Relaxed structures: amorphous Ge17S55Te28

A learned potential made each cell by melting and quenching, and DFT then relaxed it at 0 K.

A cell of the glass, with its volume free (Ge17S55Te28), relaxed in r2SCAN+rVV10:
100
Lattice="14.311 0 0 0 14.311 0 0 0 14.311" pbc="T T T"
Te 0.633 8.087 0.064
S 0.066 1.825 0.226
S 7.28 2.645 0.152
Te 4.65 6.669 0.207
Te 8.735 6.371 0.447
Te 11.348 7.156 0.406
Te 11.04 10.908 0.522
Ge 2.511 13.174 0.638
S 3.613 11.277 0.946
S 0.3 12.858 0.912
Te 11.423 13.591 1.175
Ge 5.528 0.129 1.62
S 9.164 14.206 1.661
S 3.341 0.529 1.854
S 6.684 2.048 2.059
S 1.237 8.412 2.389
Te 5.453 5.713 2.627
Te 9.331 10.487 2.638
Te 13.299 3.733 2.724
Te 9.076 5.015 2.8
Ge 4.412 11.539 3.023
S 11.505 2.174 3.078
S 6.162 12.934 3.154
S 5.386 9.564 3.351
Te 14.009 10.052 3.361
S 12.734 5.75 3.939
S 3.576 6.398 4.007
Te 10.537 8.463 4.064
S 3.707 2.944 4.213
S 8.651 6.966 4.178
S 2.972 12.322 4.508
S 13.616 13.722 4.454
Ge 11.913 0.841 4.836
S 9.964 14.026 4.813
Ge 4.286 8.314 4.866
Ge 1.544 10.703 5.09
S 14.185 6.237 5.331
Te 6.743 1.835 5.441
S 5.193 3.764 5.379
Te 1.7 2.826 5.523
Te 8.962 3.272 5.778
S 8.274 11.024 5.8
S 2.48 8.923 6.034
Ge 9.984 12.391 6.315
S 5.908 8.234 6.401
S 11.84 11.156 6.357
Ge 13.393 12.797 6.463
S 1.908 0.692 6.567
S 12.452 2.061 6.585
S 0.85 11.584 7.048
S 5.539 13.008 7.022
S 13.314 6.365 7.197
Te 8.76 6.533 7.596
Ge 7.39 11.939 7.627
S 8.607 2.846 8.205
S 9.148 13.185 8.238
Te 12.737 0.198 8.291
S 13.685 4.713 8.302
Te 4.771 7.294 8.325
S 4.773 1.939 8.517
Te 6.574 5.143 8.475
Ge 2.631 1.245 8.599
Te 1.822 4.915 8.944
Ge 5.108 14.058 8.945
S 10.125 9.809 8.98
S 6.778 10.308 9.043
S 10.412 6.079 9.338
S 1.362 7.546 9.497
Te 12.537 9.508 9.598
S 3.021 13.572 9.572
S 1.265 2.564 9.736
Ge 9.859 3.959 9.684
Te 13.935 12.338 10.181
S 6.776 13.811 10.387
S 11.553 2.705 10.484
S 14.005 7.561 10.608
Ge 6.642 11.583 10.858
S 3.371 5.407 10.956
Te 3.339 9.579 11.006
Ge 9.545 9.566 11.116
S 8.471 3.803 11.462
S 8.411 7.664 11.577
Te 4.352 3.427 11.77
S 4.668 11.517 11.848
S 6.496 8.325 11.853
S 11.676 9.31 11.872
S 12.968 13.681 11.942
S 8.489 11.274 12.138
Ge 10.133 2.521 12.218
S 9.494 0.387 12.344
Te 1.267 10.192 12.698
S 2.415 13.85 12.795
Te 12.164 5.219 12.86
Ge 0.296 14.193 13.4
Te 1.024 3.808 13.592
S 6.194 13.761 13.904
S 11.2 3.308 14.011
S 3.422 3.546 13.992
Ge 8.147 0.588 14.094
Te 6.11 8.995 14.145

A cell of the glass, with its volume free (Ge17S55Te28), relaxed in r2SCAN+rVV10:
100
Lattice="14.4058 0 0 0 14.4058 0 0 0 14.4058" pbc="T T T"
Ge 5.806 7.25 0.033
Te 9.132 9.147 0.061
Te 8.092 11.763 0.186
Te 4.201 4.07 0.435
S 4.548 11.977 0.362
S 0.279 11.282 0.6
Te 7.025 0.785 0.784
S 4.151 8.581 0.775
S 13.507 9.652 0.966
S 12.748 3.33 1.282
Ge 11.066 4.784 1.4
S 2.326 13.865 1.599
Ge 11.633 1.373 1.726
Te 1.568 1.736 1.805
S 6.844 6.294 1.778
Te 11.348 10.777 1.778
S 9.237 3.694 2.111
S 3.276 5.403 2.205
S 11.735 6.738 2.279
Te 5.376 9.949 2.313
S 12.883 14.217 2.633
Te 6.046 2.272 2.924
S 9.988 2.047 3.124
Ge 5.091 6.346 3.177
Te 8.822 12.46 3.158
S 1.788 10.71 3.524
S 1.424 7.349 3.815
Te 1.357 13.107 3.802
Te 9.532 9.978 3.882
S 0.478 5.581 4.219
Ge 12.753 6.263 4.196
S 4.93 8.319 4.173
Te 2.484 1.848 4.541
S 8.687 6.722 4.61
Te 11.507 13.657 4.611
S 5.308 5.009 5.005
Te 6.827 0.854 5.123
S 12.655 8.329 5.063
Te 4.663 13.495 5.2
S 11.795 4.592 5.34
S 6.039 11.509 5.384
S 2.289 10.367 5.51
Ge 1.439 8.31 5.854
Ge 7.134 5.798 5.957
Te 0.181 1.715 6.106
Ge 9.984 5.63 6.077
Te 13.775 13.523 6.359
S 8.451 4.131 6.701
S 13.787 8.053 6.753
Te 10.782 10.536 7.226
S 2.976 7.555 7.286
S 6.654 11.218 7.345
S 10.13 12.863 7.251
S 4.04 2.13 7.584
S 1.05 4.343 7.687
S 6.667 7.147 7.684
S 10.569 6.984 7.751
S 2.419 13.153 8.075
Te 7.861 13.096 8.188
Ge 1.932 6.156 8.657
Ge 8.604 7.191 8.826
Ge 2.647 3.31 8.88
S 0.824 10.439 8.935
Ge 3.438 0.496 8.979
S 10.368 2.582 8.98
S 6.823 2.908 9.233
Te 12.461 3.674 9.262
S 11.968 10.305 9.25
S 8.438 9.247 9.737
Te 4.503 10.069 9.653
S 0.195 6.945 9.827
Ge 2.48 11.68 9.755
S 3.512 5.13 9.852
S 5.198 14.005 9.991
Ge 8.74 3.674 10.146
S 2.001 1.657 10.222
Ge 1.062 8.887 10.492
S 8.704 5.856 10.606
Ge 6.271 1.421 10.826
Te 10.406 9.513 11.045
S 3.203 8.655 11.147
Te 8.407 0.367 11.768
S 2.116 12.337 11.895
S 13.1 12.892 11.908
Te 12.9 3.392 12.068
S 14.126 9.306 12.215
S 4.921 2.372 12.313
S 6.798 11.675 12.403
Te 9 2.937 12.599
Te 12.453 6.056 12.736
Ge 0.202 11.455 12.724
S 0.963 3.266 12.835
S 7.289 8.154 13.083
S 4.967 11.081 13.053
S 4.606 5.821 13.21
Te 11.141 12.749 13.336
S 1.185 1.403 13.457
Te 4.698 0.392 13.774
S 10.355 5.675 13.837
S 10.99 0.663 14.078

A cell of the glass, with its volume free (Ge17S55Te28), relaxed in r2SCAN+rVV10:
100
Lattice="14.4125 0 0 0 14.4125 0 0 0 14.4125" pbc="T T T"
Te 3.15 8.159 0.018
Ge 9.846 6.556 0.055
S 11.662 11.692 0.164
Ge 11.44 0.541 0.3
S 1.858 4.331 0.255
S 8.798 4.584 0.568
S 7.085 7.91 0.591
Te 4.679 0.918 1.202
S 7.638 10.904 1.203
S 3.843 11.865 1.444
Te 12.478 3.881 1.501
S 5.668 4.322 1.48
S 8.364 12.73 1.715
S 10.493 7.934 1.764
Ge 8.535 8.933 2.006
Te 1.498 8.454 2.268
Ge 12.191 12.265 2.262
S 12.046 0.089 2.398
Te 4.939 10.187 2.678
S 3.567 2.258 2.843
Te 5.129 6.129 3.059
Te 14.274 2.679 3.152
S 14.163 11.743 3.162
S 9.542 1.59 3.352
Te 0.986 5.38 3.361
S 7.809 2.679 3.635
S 10.862 11.18 3.675
S 3.059 9.287 3.975
S 7.724 8.82 4.097
S 13.325 8.426 4.349
Te 7.504 6.443 4.443
Ge 12.858 10.606 4.622
S 5.687 14.112 4.608
Ge 4.045 1.2 4.78
Ge 6.882 1.478 5.298
Te 2.531 12.432 5.308
Ge 10.203 1.703 5.502
Te 2.717 5.401 5.47
S 2.17 0.366 5.694
Te 11.516 7.524 5.681
S 10.529 3.894 5.865
S 11.993 0.453 5.991
S 5.176 2.736 6.01
S 5.431 9.512 6.489
S 8.497 0.799 6.647
S 13.113 11.213 6.688
S 13.689 3.398 6.794
Te 9.479 10.378 7.059
S 1.313 6.132 7.325
Te 1.543 9.284 7.443
S 7.851 4.215 7.722
Ge 12.706 1.658 7.753
Te 5.509 6.949 7.796
Te 11.819 9.141 7.994
Te 2.562 11.722 7.983
Ge 10.042 3.875 8.058
S 9.796 12.428 8.227
Ge 0.524 4.33 8.372
S 6.211 12.827 8.427
Te 5.418 10.435 8.632
S 2.248 2.958 8.815
Te 9.594 7.462 8.781
S 13.989 0.254 8.952
S 5.797 1.508 9.109
S 10.953 2.103 9.089
Ge 6.571 3.605 9.446
S 10.79 5.434 9.445
Te 3.571 8.095 9.426
S 4.941 5.07 9.5
Ge 8.043 12.466 9.651
Ge 1.189 1.434 10.012
Te 13.819 5.42 10.44
S 13.847 11.372 10.522
Te 0.518 9.233 10.63
S 2.692 14.269 10.555
Te 11.455 10.836 10.795
S 8.782 14.251 10.785
Ge 6.963 1.087 10.943
S 7.981 10.665 10.916
S 7.71 3.16 11.343
S 1.662 5.633 11.295
Te 5.301 8.081 11.803
S 0.414 2.188 11.967
S 11.715 8.745 12.031
S 4.018 3.051 12.149
Te 5.61 10.774 12.132
Ge 3.697 0.864 12.302
Ge 1.927 3.761 12.518
S 5.745 14.388 12.474
Te 13.818 8.94 13.212
S 11.585 5.86 13.411
S 8.364 7.832 13.378
S 12.374 13.304 13.513
Te 2.89 10.831 13.774
S 12.374 2.424 13.997
S 8.634 13.339 14.104
S 2.8 0.182 14.244
S 6.86 4.767 14.329
S 9.22 0.838 14.356
Te 14.185 5.706 14.401

A cell of the glass, with its volume free (Ge17S55Te28), relaxed in r2SCAN+rVV10:
100
Lattice="14.5906 0 0 0 14.5906 0 0 0 14.5906" pbc="T T T"
Ge 9.992 5.792 0.166
Te 4.612 12.527 0.391
Te 3.701 4.366 0.639
S 13.472 12.975 0.653
Ge 11.024 2.529 0.847
S 10.3 7.85 0.961
Te 5.016 8.727 1.095
Ge 11.375 13.659 1.072
S 13.654 6.263 1.156
Te 0.83 1.53 1.55
S 6.611 12.01 1.636
S 7.005 9.942 1.733
S 10.545 4.453 1.904
Ge 12.21 7.596 2.065
Te 1.139 7.246 2.247
S 11.251 0.92 2.343
S 6.587 3.405 2.322
S 10.23 12.152 2.262
S 12.938 9.694 2.47
S 7.644 0.262 2.645
S 8.23 2.246 2.724
Te 1.905 3.775 2.653
Te 2.027 13.957 2.959
Te 3.875 8.294 3.542
Te 7.803 6.461 3.613
Te 4.218 0.576 3.928
S 2.539 10.345 3.87
Te 5.798 4.564 4.332
S 11.668 7.113 4.258
Ge 11.055 12.409 4.309
S 13.301 12.585 4.352
Ge 12.19 9.234 4.491
Ge 8.069 14.148 4.729
Te 10.832 3.69 4.997
S 7.126 12.124 4.973
Te 13.553 4.25 5.074
Te 13.814 1.504 5.232
S 10.396 10.422 5.166
S 7.627 8.108 5.304
S 10.203 14.107 5.443
Te 3.206 2.412 5.683
S 13.719 9.371 6.114
Ge 2.557 10.263 6.084
S 7.202 0.958 6.259
Ge 13.837 11.597 6.315
S 5.142 6.493 6.606
S 1.377 12.066 6.769
S 2.013 8.231 6.885
S 4.615 10.317 6.944
S 7.585 12.007 6.985
S 10.59 2.829 7.179
Te 8.68 7.213 7.314
S 4.406 13.509 7.539
Te 12.567 1.367 7.634
Ge 6.583 13.904 7.65
Ge 4.103 8.266 7.747
S 6.512 5.896 7.941
S 12.585 12.345 7.973
Te 3.227 0.926 8.112
Te 10.619 10.74 8.258
S 8.302 9.039 8.676
Te 0.431 3.235 8.939
Te 12.394 8.622 8.931
S 2.645 4.339 9.312
Te 5.801 2.573 9.45
S 7.404 14.091 9.767
S 0.653 1.181 10.101
Te 9.849 1.318 10.205
Te 4.498 7.262 10.16
Te 8.196 3.569 10.424
S 2.352 11.907 10.388
S 10.303 11.515 10.54
S 11.714 2.842 10.645
S 5.873 0.499 10.712
S 10.991 7.854 10.694
S 2.338 8.141 10.77
Ge 2.81 4.219 11.55
S 13.677 12.942 11.514
Ge 2.869 10.124 11.637
Ge 10.546 9.695 11.899
S 3.33 2.087 12.173
S 5.056 10.125 12.214
Ge 1.174 12.433 12.222
Te 7.794 7.208 12.273
S 0.738 4.25 12.378
S 4.352 5.516 12.421
Te 1.016 1.736 12.649
Ge 11.299 3.366 12.742
S 5.37 12.096 12.709
S 8.505 9.428 12.839
S 11.233 5.591 12.929
S 1.418 10.477 13.312
Ge 12.517 12.352 13.3
S 12.161 10.134 13.388
S 2.029 13.957 13.498
S 10.62 13.543 13.555
S 9.541 2.408 13.767
S 12.873 2.692 14.208
S 7.796 5.924 14.304
Te 2.502 6.791 14.509

A cell of the glass, with its volume free (Ge17S55Te28), relaxed in r2SCAN+rVV10:
100
Lattice="14.446 0 0 0 14.446 0 0 0 14.446" pbc="T T T"
S 11.886 12.398 0.25
S 6.789 9.779 0.369
S 3.856 0.186 0.466
Te 10.229 4.924 0.713
S 13.853 7.505 0.657
S 1.362 2.937 0.837
Ge 3.549 2.357 0.897
Ge 12.378 10.379 0.959
S 10.551 9.036 1.272
S 2.543 7.124 1.492
Te 9.703 12.538 1.5
Te 9.743 0.823 1.851
S 6.798 12.784 2.103
S 2.995 5.301 2.31
S 0.675 7.608 2.253
Ge 6.392 10.568 2.368
S 0.914 13.326 2.385
Te 6.457 1.962 2.748
Te 0.941 10.978 2.83
S 9.201 4.347 2.915
S 5.967 7.045 3.032
S 4.281 10.315 2.989
S 4.082 2.482 3.102
S 13.064 10.362 3.068
S 12.399 3.317 3.545
Ge 6.127 14.055 3.837
S 7.901 9.923 3.946
Ge 4.136 6.21 3.996
S 1.041 1.895 4.117
Ge 0.245 14.272 4.274
Ge 10.882 4.754 4.375
S 11.63 6.912 4.41
S 12.443 14.055 4.387
S 4.026 13.712 4.467
Ge 6.914 8.107 4.749
S 2.793 7.704 4.993
Ge 13.943 3.154 5.124
Te 4.496 11.426 5.191
Te 9.319 0.647 5.332
Te 8.173 3.181 5.544
S 8.334 6.625 5.625
S 0.431 5.09 5.715
S 7.365 13.785 5.712
S 4.773 5.111 5.856
S 12.401 10.71 6.047
Ge 12.968 12.857 6.19
S 0.726 13.226 6.198
S 10.261 4.098 6.431
S 11.789 7.173 6.398
S 5.719 8.724 6.586
Ge 4.147 7.113 6.675
S 13.427 2.422 7.184
Te 9.54 7.964 7.218
S 2.674 1.748 7.258
S 0.423 8.499 7.391
Ge 0.345 4.112 7.743
Ge 13.357 10.023 7.94
S 11.741 13.68 7.873
Te 7.781 11.447 8.16
S 2.406 3.473 8.383
Te 5.165 12.205 8.367
S 5.185 0.233 8.664
S 3.136 0.361 8.693
S 3.274 6.92 8.708
Te 7 4.463 8.934
Te 2.312 9.105 8.908
S 0.116 11.554 9.051
S 14.023 5.643 9.24
S 11.582 9.538 9.178
Te 8.727 0.485 9.274
Ge 13.163 13.267 9.5
S 0.128 0.464 9.998
Te 10.515 2.263 10.221
Te 7.449 7.813 10.241
Te 4.948 3.326 10.524
Te 9.148 4.778 10.493
Te 8.28 10.491 10.686
S 13.506 4.591 10.91
S 7.191 0.089 11.11
Te 12.751 9.254 11.343
S 12.127 13.137 11.469
S 3.989 13.091 11.659
S 2.4 1.803 11.919
Te 3.88 9.511 12.037
Ge 13.852 14.445 12.073
S 0.541 4.901 12.347
Te 11.44 7.085 12.276
Te 5.558 7.424 12.262
Te 6.203 2.449 12.77
Te 8.269 13.418 13.005
Ge 2.753 14.293 12.992
S 13.243 1.885 13.099
Ge 0.845 2.808 13.139
Te 5.319 11.63 13.326
S 0.772 13.26 13.364
Te 9.874 1.231 13.489
Te 9.454 8.59 13.619
S 13.978 9.344 14.166
S 4.917 3.831 14.332
S 8.532 6.304 14.289

A cell of the glass, with its volume free (Ge17S55Te28), relaxed in r2SCAN+rVV10:
100
Lattice="14.2848 0 0 0 14.2848 0 0 0 14.2848" pbc="T T T"
Ge 8.492 0.367 0.114
S 13.2 8.13 0.072
Te 3.648 7.633 0.241
Te 2.177 2.698 0.343
S 2.086 0.033 0.357
S 10.134 10.191 0.379
S 10.331 1.278 0.917
S 14.152 2.553 1.086
S 7.77 7.218 1.139
Te 4.242 13.874 1.16
Te 2.274 5.559 1.497
Ge 11.723 9.047 1.511
Ge 9.665 6.177 1.645
S 1.616 11.229 1.637
S 7.493 13.203 1.564
Te 11.376 13.492 1.608
Te 4.55 3.584 2.261
S 0.298 7.967 2.679
S 12.44 10.78 2.739
S 9.24 4.329 2.759
Te 3.797 11.087 2.829
S 10.819 7.604 2.977
S 5.687 5.674 3.117
Ge 0.304 10.095 3.052
S 6.495 2.106 3.153
Ge 0.092 2.298 3.28
S 10.17 13.371 3.752
S 1.107 0.417 3.893
S 12.22 2.336 3.962
S 3.568 8.899 4.039
S 1.009 4.161 4.074
Ge 7.504 4.897 4.104
Te 8.667 10.134 4.187
Te 6.658 11.986 4.453
Te 6.731 8.23 4.874
S 6.934 2.908 4.985
Te 13.237 7.269 5.052
S 0.701 10.839 5.134
Te 12.03 13.098 5.261
S 3.893 13.827 5.392
S 8.23 6.463 5.565
Ge 2.238 1.014 5.716
Ge 2.147 9.249 5.727
Te 2.651 3.568 5.784
S 12.631 2.778 5.889
S 1.139 7.267 6.193
S 5.894 11.278 6.693
Te 12.044 0.724 7.227
Te 4.768 6.266 7.179
Ge 5.058 13.299 7.23
S 6.894 0.25 7.337
Te 11.743 6.375 7.271
S 11.875 10.497 7.424
Te 9.591 11.429 7.455
S 1.107 0.41 7.57
Te 9.519 2.297 7.693
S 3.129 9.873 7.655
S 4.057 2.487 8.23
S 7.478 3.601 8.413
Ge 6.184 1.857 8.717
S 13.519 3.215 8.933
Te 11.936 8.609 8.915
Ge 2.773 0.792 8.99
Te 2.362 6.027 8.995
Te 6.649 7.095 8.959
Te 1.155 9.49 9.051
S 3.971 13.193 9.181
S 9.346 0.764 9.601
Te 9.057 9.854 9.636
Te 6.73 11.352 10.105
S 0.904 11.517 10.261
S 0.07 6.439 10.448
Te 5.355 8.949 10.506
Ge 14.098 1.869 10.628
Ge 13.087 4.712 10.595
S 12.797 0.044 10.719
S 10.889 5.338 10.664
S 6.047 1.165 10.841
S 1.974 1.32 10.99
S 3.581 6.282 11.044
S 9.709 1.833 11.291
S 7.387 4.62 11.656
Ge 7.587 2.403 11.872
S 4.112 4.442 11.971
S 8.786 7.73 12.074
S 13.558 3.272 12.277
Ge 10.753 6.684 12.444
Te 2.126 8.439 12.386
S 12.249 8.369 12.541
Te 1.583 11.27 12.69
S 8.639 13.12 12.727
S 5.818 4.952 12.936
Te 13.225 14.023 13.107
S 13.502 11.674 13.262
S 4.998 12.924 13.283
S 6.633 9.98 13.918
Ge 7.004 12.165 13.907
S 7.119 2.068 14.035
Ge 8.526 8.797 14.054
S 10.839 5.333 14.219
